Relaxed structures from a DFT study of Zn on Ga's site at the As core of the 90° Shockley partial in GaAs (F-43m)

They can include metastable forms and reference structures, such as a clean host or a free molecule. Learned potentials proposed many of the starting structures, and made any amorphous part.

The defect in the dipole's cell (As288Ga287Zn, charge -3), relaxed in r2SCAN:
576
Lattice="19.6274 -19.6999 0.0151 21.968 19.6999 -0.0305 0 0 16.0337" pbc="T T T"
As 20.441 -16.826 0.038
Ga 22.726 -15.995 0.028
As 15.676 -13.537 0.024
As 22.627 -13.537 0.016
Ga 17.994 -12.715 0.022
As 17.965 -10.253 0.014
As 10.98 -10.248 0.027
Ga 13.31 -9.416 0.005
Ga 20.283 -9.436 0.008
As 20.318 -6.979 0.004
Ga 29.508 -6.178 -0.002
Ga 8.593 -6.117 0.023
Ga 15.697 -6.14 0.003
As 36.225 -3.784 -0.01
As 8.502 -3.659 0.025
Ga 3.815 -2.871 0.034
Ga 18.183 -2.868 -0.003
As 18.526 -0.424 -0.003
As 38.244 -0.434 -0.003
As 35.444 2.817 0.022
As 21.149 2.869 -0.011
Ga 30.572 3.61 0.045
Ga 37.75 3.7 0.012
Ga 16.646 3.754 -0.007
As 30.612 6.105 0.014
As 16.713 6.189 -0.005
As 23.589 6.156 -0.008
Ga 19.008 6.996 -0.008
Ga 25.924 6.969 -0.005
Ga 32.939 6.959 0.004
As 19.022 9.443 -0.002
As 25.948 9.434 -0.002
Ga 14.432 10.215 0.008
Ga 21.323 10.261 -0.004
Ga 28.275 10.257 0.006
As 14.403 12.648 0.039
As 21.282 12.714 0.002
As 28.245 12.723 -0.002
Ga 16.686 13.479 -0.011
Ga 23.585 13.539 -0.001
As 23.48 15.992 0.003
Ga 18.849 16.801 -0.002
As 3.488 -0.417 0.114
Ga 1.161 0.418 0.079
Ga 7.913 0.397 0.066
Ga 31.871 -3.008 0.152
Ga 13.887 0.619 0.269
As 32.435 -0.622 0.627
Ga 11.645 0.61 1.305
As 34.686 -0.608 1.785
Ga 12.175 -6.05 1.949
As 12.237 -3.568 1.856
As 28.736 -0.458 1.868
Ga 24.338 0.401 1.89
As 10.972 2.932 1.896
Ga 8.705 7.014 1.943
As 16.98 -16.823 2.039
Ga 19.281 -15.991 2.038
As 19.167 -13.536 2.025
As 26.047 -13.506 1.991
Ga 14.461 -12.755 2.028
Ga 21.471 -12.717 2.017
As 14.461 -10.267 2.017
As 21.437 -10.261 2.009
As 28.305 -10.258 1.981
Ga 30.615 -9.502 1.988
Ga 9.815 -9.39 2.034
Ga 16.793 -9.438 2.02
Ga 23.739 -9.43 2.004
As 30.601 -7.08 1.988
As 16.833 -6.967 2.021
As 23.767 -6.98 1.997
As 9.826 -6.896 2.023
Ga 19.17 -6.154 2.009
Ga 26.074 -6.159 1.987
As 5.029 -3.674 2.044
As 19.297 -3.694 2.012
As 26.167 -3.71 1.97
Ga 35.097 -3.022 2.009
Ga 21.636 -2.857 1.988
Ga 28.476 -2.893 1.988
Ga 14.68 -2.809 1.98
As 21.966 -0.412 1.98
Ga 17.498 0.412 2.028
Ga 39.271 0.42 2.021
As 4.243 2.87 2.017
As 17.72 2.87 1.998
As 24.656 2.858 1.971
Ga 34.132 3.55 2.013
Ga 20.028 3.698 1.996
Ga 27.045 3.656 1.952
Ga 6.494 3.754 1.969
Ga 13.216 3.821 1.966
As 27.092 6.135 1.995
As 34.096 6.064 2.001
As 13.274 6.238 1.994
As 20.131 6.156 1.998
Ga 29.44 6.94 2.022
Ga 15.579 6.989 2
Ga 22.445 6.981 1.998
As 15.581 9.422 2.011
As 22.474 9.441 2.003
As 29.463 9.432 2.01
Ga 17.869 10.252 2.005
Ga 24.79 10.267 2.003
As 17.824 12.697 2.011
As 24.762 12.728 2.007
Ga 20.111 13.526 2.005
Ga 27.08 13.564 2.01
As 19.999 15.977 2.007
Ga 22.279 16.814 2.002
As 21.967 19.272 2.016
Ga 32.889 -6.301 2.085
Ga 7.348 -2.794 2.076
As 15.208 -0.399 2.059
Ga 4.671 0.422 2.096
As 31.691 2.75 2.09
As 32.85 -3.882 2.176
As 7.05 -0.339 2.219
Ga 30.994 0.349 2.333
As 11.755 -0.361 3.635
Ga 11.19 -2.75 3.918
Ga 27.678 0.356 3.875
Ga 9.861 3.801 3.927
As 9.848 6.231 3.938
As 20.437 -16.829 4.041
Ga 22.727 -16 4.036
As 15.668 -13.551 4.029
As 22.615 -13.548 4.022
Ga 17.988 -12.726 4.026
Ga 24.906 -12.724 4.01
As 10.978 -10.267 4.031
As 17.964 -10.265 4.019
As 24.861 -10.279 4.005
Ga 27.156 -9.476 3.991
Ga 13.299 -9.393 4.013
Ga 20.282 -9.444 4.012
As 20.32 -6.987 4.007
As 27.151 -7.047 3.991
As 13.319 -6.901 3.988
Ga 29.463 -6.331 3.994
Ga 22.634 -6.153 3.998
Ga 15.675 -6.111 4.023
Ga 8.673 -6.005 4.036
As 29.45 -3.925 3.967
As 22.751 -3.7 3.988
As 15.772 -3.644 4.031
As 8.701 -3.497 4.041
Ga 3.781 -2.88 4.034
Ga 25.07 -2.873 3.969
Ga 18.156 -2.85 4.014
As 3.444 -0.424 4.037
As 25.348 -0.425 3.952
As 38.07 -0.432 3.961
Ga 1.118 0.412 4.032
Ga 14.054 0.396 4.046
Ga 20.868 0.416 4.012
Ga 35.67 0.392 3.974
As 28.15 2.807 4
As 35.403 2.847 4.008
As 14.288 2.871 3.954
As 21.162 2.869 3.995
As 7.578 2.996 3.997
Ga 16.585 3.686 3.997
Ga 23.507 3.687 3.976
Ga 37.736 3.684 4.001
As 16.684 6.142 4.005
As 23.603 6.155 3.995
Ga 32.936 6.933 4.013
Ga 12.139 7.018 3.995
Ga 18.984 6.969 4.002
Ga 25.937 6.98 3.995
As 12.129 9.441 3.996
As 19.007 9.423 4.009
As 25.972 9.453 4.003
Ga 14.439 10.199 4.023
Ga 21.308 10.252 4.006
Ga 28.304 10.294 4.01
As 21.266 12.707 4.011
As 28.308 12.781 4.006
Ga 16.673 13.505 4.022
Ga 23.568 13.531 4.007
As 23.453 15.985 4.007
Ga 18.829 16.817 4.004
As 36.204 -3.748 4.054
As 18.516 -0.407 4.072
Ga 30.565 3.598 4.089
As 30.592 6.093 4.051
As 14.414 12.621 4.056
Ga 31.669 -3.051 4.171
Ga 8.082 0.609 4.302
As 31.155 -0.649 4.595
Ga 10.317 0.602 5.335
As 28.874 -0.64 5.748
As 10.947 2.926 5.909
As 16.947 -16.831 6.044
Ga 19.257 -16.008 6.04
As 19.152 -13.549 6.034
As 26.042 -13.509 6.027
Ga 14.497 -12.715 6.034
Ga 21.459 -12.73 6.027
As 21.423 -10.273 6.02
As 28.303 -10.267 5.994
As 14.479 -10.242 6.014
Ga 30.607 -9.487 6.016
Ga 9.817 -9.403 6.037
Ga 16.808 -9.43 6.021
Ga 23.724 -9.447 6.007
As 30.592 -7.068 6.021
As 16.848 -6.968 6.012
As 23.744 -6.999 6.005
As 9.826 -6.907 6.036
Ga 19.182 -6.154 6.011
Ga 26.051 -6.203 5.996
Ga 12.171 -6.055 6.013
As 26.108 -3.76 5.985
As 5.001 -3.703 6.026
As 19.311 -3.699 6.004
As 12.226 -3.566 6.01
Ga 28.413 -3.037 5.954
Ga 21.65 -2.867 5.998
Ga 35.029 -2.9 6.047
Ga 7.305 -2.814 6.023
As 21.981 -0.42 6.007
As 34.716 -0.449 6.02
Ga 24.309 0.421 5.979
Ga 39.212 0.406 5.997
As 4.234 2.872 6.027
As 17.7 2.865 6.006
As 24.628 2.871 5.996
Ga 13.237 3.718 5.968
Ga 20.022 3.685 5.996
Ga 26.996 3.677 5.983
Ga 6.497 3.752 6.025
As 20.126 6.147 6.004
As 27.082 6.147 6.006
As 34.147 6.14 6.019
As 13.261 6.165 5.985
Ga 8.707 6.999 5.959
Ga 15.558 6.967 6.01
Ga 22.443 6.969 5.998
Ga 29.429 6.957 6.038
As 15.572 9.407 6.029
As 22.471 9.429 6.006
As 29.457 9.441 6.021
Ga 17.862 10.245 6.013
Ga 24.786 10.253 6.006
As 17.819 12.693 6.024
As 24.75 12.712 6.006
Ga 20.103 13.538 6.011
Ga 27.066 13.542 6.004
As 19.992 15.992 6.013
Ga 22.274 16.826 6.009
As 21.959 19.284 6
Ga 32.886 -6.283 6.065
As 32.832 -3.869 6.12
Ga 14.637 -2.781 6.058
As 6.757 -0.403 6.101
Ga 4.477 0.409 6.069
Ga 17.323 0.419 6.068
As 31.885 2.834 6.098
Ga 34.222 3.668 6.052
As 14.928 -0.33 6.198
Ga 32.391 0.425 6.354
As 10.202 -0.389 7.641
Ga 10.812 -2.777 7.918
As 25.491 -0.428 7.93
Ga 27.901 0.384 7.861
Ga 9.875 3.773 7.928
As 20.426 -16.832 8.045
Ga 22.714 -16.005 8.039
As 15.67 -13.545 8.043
As 22.615 -13.549 8.031
Ga 17.988 -12.72 8.041
Ga 24.895 -12.692 8.019
As 10.979 -10.264 8.047
As 17.962 -10.257 8.031
As 24.861 -10.254 8.014
Ga 27.162 -9.46 7.998
Ga 13.309 -9.423 8.024
Ga 20.281 -9.439 8.026
As 20.317 -6.98 8.022
As 27.162 -7.028 8.005
As 13.35 -6.947 7.996
Ga 29.461 -6.254 8.019
Ga 22.635 -6.154 8.014
Ga 8.594 -6.12 8.04
Ga 15.698 -6.142 8.02
As 29.471 -3.834 7.993
As 8.502 -3.662 8.042
As 15.827 -3.685 8.012
As 22.756 -3.696 8.009
As 36.182 -3.734 8.046
Ga 3.808 -2.869 8.042
Ga 18.188 -2.869 8.014
Ga 25.081 -2.868 7.996
As 18.533 -0.425 8.013
As 38.16 -0.431 8.025
Ga 20.859 0.416 7.996
As 28.189 2.836 7.969
As 35.426 2.806 8.04
As 7.632 2.878 8.005
As 21.148 2.868 8.006
As 14.364 3.002 8.005
Ga 23.487 3.695 8.002
Ga 37.727 3.688 8.031
Ga 16.647 3.754 8.011
As 30.602 6.092 8.039
As 9.842 6.206 7.959
As 16.713 6.189 8.015
As 23.589 6.154 8.009
Ga 32.941 6.937 8.033
Ga 12.141 6.985 7.987
Ga 19.007 6.997 8.009
Ga 25.923 6.963 8.014
As 12.134 9.412 7.993
As 19.021 9.445 8.015
As 25.949 9.429 8.015
Ga 14.428 10.224 8.031
Ga 21.321 10.265 8.009
Ga 28.275 10.252 8.028
As 21.277 12.719 8.011
As 28.246 12.72 8.016
Ga 16.66 13.524 8.02
Ga 23.579 13.543 8.01
As 23.473 15.997 8.007
Ga 18.816 16.815 8.017
Ga 31.731 -3.009 8.117
As 3.46 -0.417 8.107
Ga 35.796 0.326 8.101
Ga 1.117 0.409 8.056
Ga 7.913 0.396 8.081
Ga 30.597 3.596 8.078
As 14.391 12.657 8.066
Ga 13.886 0.621 8.285
As 32.198 -0.698 8.432
Ga 11.645 0.612 9.321
As 12.237 -3.57 9.872
As 28.731 -0.488 9.948
As 10.972 2.933 9.914
As 19.165 -13.541 10.041
As 26.046 -13.508 10.007
Ga 14.461 -12.759 10.05
Ga 21.468 -12.722 10.033
As 14.462 -10.27 10.035
As 21.432 -10.266 10.027
As 28.307 -10.257 9.998
Ga 30.62 -9.497 10.009
Ga 16.794 -9.438 10.038
Ga 23.733 -9.437 10.023
As 30.61 -7.078 10.007
As 16.835 -6.968 10.039
As 23.757 -6.987 10.019
As 9.826 -6.901 10.04
Ga 19.172 -6.154 10.029
Ga 26.063 -6.178 10.009
Ga 12.174 -6.053 9.965
As 19.301 -3.694 10.031
As 26.147 -3.727 10.007
Ga 21.642 -2.86 10.014
Ga 28.455 -2.941 9.998
Ga 14.68 -2.81 9.995
As 21.968 -0.412 10
Ga 17.497 0.411 10.041
Ga 24.336 0.412 9.953
Ga 39.288 0.41 10.019
As 4.238 2.869 10.028
As 17.721 2.869 10.015
As 24.645 2.863 9.998
Ga 27.029 3.646 10.008
Ga 20.028 3.698 10.015
Ga 6.491 3.752 9.983
Ga 13.216 3.823 9.983
As 34.101 6.046 10.031
As 27.093 6.126 10.012
As 13.273 6.241 10.013
As 20.131 6.155 10.013
Ga 8.705 7.014 9.96
Ga 15.577 6.994 10.019
Ga 22.444 6.982 10.015
As 15.58 9.428 10.03
As 22.473 9.442 10.016
As 29.463 9.422 10.031
Ga 17.867 10.259 10.018
Ga 24.788 10.27 10.016
As 17.822 12.704 10.019
As 24.759 12.732 10.017
Ga 20.109 13.532 10.016
Ga 27.077 13.567 10.023
As 20 15.979 10.01
Ga 22.278 16.814 10.009
As 21.981 19.271 10.015
As 16.972 -16.83 10.055
Ga 19.269 -15.998 10.05
Ga 9.816 -9.397 10.052
Ga 32.883 -6.227 10.098
As 32.849 -3.805 10.141
As 5.025 -3.672 10.053
Ga 7.344 -2.793 10.089
Ga 35.083 -2.822 10.056
As 15.207 -0.4 10.073
As 34.634 -0.435 10.089
Ga 4.656 0.421 10.095
As 31.72 2.722 10.108
Ga 34.17 3.522 10.06
Ga 29.444 6.927 10.053
As 7.039 -0.339 10.227
Ga 31.039 0.311 10.267
As 11.754 -0.361 11.65
Ga 11.188 -2.75 11.933
Ga 27.662 0.359 11.94
Ga 35.958 0.373 11.919
Ga 9.86 3.804 11.944
As 15.686 -13.54 12.048
As 22.617 -13.548 12.038
Ga 17.999 -12.717 12.044
Ga 24.907 -12.722 12.026
As 17.971 -10.257 12.037
As 24.864 -10.277 12.023
Ga 27.16 -9.473 12.007
Ga 13.298 -9.394 12.029
Ga 20.287 -9.439 12.032
As 20.322 -6.983 12.028
As 27.157 -7.044 12.012
As 13.318 -6.902 12.005
Ga 29.468 -6.322 12.005
Ga 22.636 -6.152 12.022
Ga 15.674 -6.111 12.04
Ga 8.671 -6.003 12.049
As 29.465 -3.919 11.985
As 22.753 -3.7 12.017
As 36.231 -3.737 12.028
As 15.771 -3.644 12.046
Ga 3.782 -2.879 12.047
Ga 18.154 -2.85 12.031
Ga 25.072 -2.876 12.014
As 3.455 -0.423 12.048
As 25.34 -0.427 12.002
Ga 1.135 0.415 12.036
Ga 20.859 0.418 12.031
As 28.152 2.803 12.033
As 14.288 2.87 11.97
As 21.16 2.87 12.014
As 7.576 2.998 12.013
Ga 16.585 3.686 12.013
Ga 23.504 3.69 12.013
Ga 37.747 3.699 12.026
As 16.684 6.141 12.02
As 9.849 6.235 11.957
As 23.602 6.158 12.012
Ga 32.94 6.929 12.031
Ga 12.141 7.025 12.014
Ga 18.985 6.967 12.016
Ga 25.934 6.985 12.01
As 12.132 9.449 12.017
As 19.009 9.42 12.017
As 25.97 9.458 12.014
Ga 14.437 10.225 12.036
Ga 21.31 10.252 12.02
Ga 28.303 10.297 12.025
As 21.269 12.706 12.02
As 28.305 12.784 12.02
Ga 16.684 13.523 12.028
Ga 23.569 13.532 12.02
As 23.455 15.986 12.017
Ga 18.866 16.815 12.027
As 20.435 -16.828 12.054
Ga 22.725 -16 12.05
As 10.978 -10.27 12.05
As 8.698 -3.495 12.055
As 18.51 -0.407 12.086
As 38.284 -0.43 12.063
Ga 14.053 0.396 12.061
As 35.453 2.825 12.057
Ga 30.586 3.557 12.109
As 30.602 6.067 12.076
As 14.417 12.652 12.058
Ga 31.689 -3.04 12.161
Ga 8.075 0.609 12.313
As 31.201 -0.643 12.636
Ga 10.313 0.601 13.347
As 28.954 -0.589 13.762
As 34.879 -0.45 13.946
As 10.944 2.925 13.924
As 26.046 -13.503 14.044
Ga 14.502 -12.71 14.046
Ga 21.47 -12.72 14.045
As 21.433 -10.264 14.038
As 28.311 -10.255 14.012
As 14.481 -10.237 14.031
Ga 30.613 -9.467 14.035
Ga 16.809 -9.427 14.038
Ga 23.735 -9.435 14.025
As 16.847 -6.966 14.03
As 23.761 -6.987 14.025
As 30.607 -7.042 14.036
Ga 19.18 -6.153 14.03
Ga 26.069 -6.179 14.016
Ga 12.17 -6.053 14.029
As 4.999 -3.701 14.043
As 19.305 -3.699 14.022
As 26.148 -3.739 14.018
As 12.224 -3.565 14.025
Ga 28.452 -2.967 13.954
Ga 21.642 -2.865 14.021
Ga 35.094 -2.912 14.025
Ga 7.304 -2.813 14.039
As 21.962 -0.42 14.022
Ga 24.289 0.414 14.032
Ga 39.369 0.426 14.046
As 4.234 2.876 14.044
As 17.699 2.865 14.023
As 24.638 2.868 14.018
Ga 13.236 3.716 13.984
Ga 20.021 3.686 14.016
Ga 27.01 3.693 14.026
Ga 6.497 3.756 14.042
As 20.126 6.148 14.02
As 34.153 6.147 14.04
As 13.261 6.165 14.001
As 27.08 6.161 14.016
Ga 8.711 7.008 13.978
Ga 15.558 6.969 14.023
Ga 22.443 6.971 14.017
As 15.574 9.41 14.036
As 22.47 9.432 14.022
As 29.458 9.443 14.034
Ga 17.868 10.236 14.022
Ga 24.786 10.254 14.021
As 17.835 12.68 14.021
As 24.75 12.714 14.022
Ga 20.119 13.526 14.031
Ga 27.065 13.545 14.019
As 20.019 15.977 14.032
Ga 22.298 16.82 14.034
As 16.974 -16.825 14.069
Ga 19.274 -15.996 14.064
As 19.166 -13.538 14.052
Ga 9.816 -9.396 14.051
As 9.825 -6.902 14.051
Ga 32.904 -6.261 14.079
As 32.874 -3.835 14.125
Ga 14.635 -2.781 14.073
As 6.756 -0.402 14.119
Ga 4.476 0.412 14.089
Ga 17.32 0.42 14.085
As 31.92 2.802 14.135
Ga 34.247 3.674 14.052
Ga 29.43 6.958 14.05
As 22.065 19.284 14.053
As 14.926 -0.331 14.213
Ga 32.604 0.404 14.345
As 10.202 -0.387 15.656
Zn 27.881 0.426 15.846
Ga 10.812 -2.775 15.934
As 25.509 -0.433 15.936
Ga 9.874 3.773 15.944
Ga 24.907 -12.675 16.036
As 24.88 -10.233 16.031
Ga 27.184 -9.427 16.015
As 27.204 -6.984 16.021
As 13.35 -6.942 16.012
Ga 22.635 -6.152 16.029
As 15.824 -3.684 16.029
As 22.756 -3.7 16.023
As 29.553 -3.73 16.014
Ga 25.069 -2.839 16.006
Ga 20.85 0.418 16.014
Ga 35.927 0.369 15.953
As 28.204 2.839 15.977
As 7.631 2.879 16.022
As 14.363 3 16.021
Ga 23.492 3.695 16.017
As 9.843 6.206 15.976
Ga 12.141 6.985 16.002
As 12.135 9.413 16.008
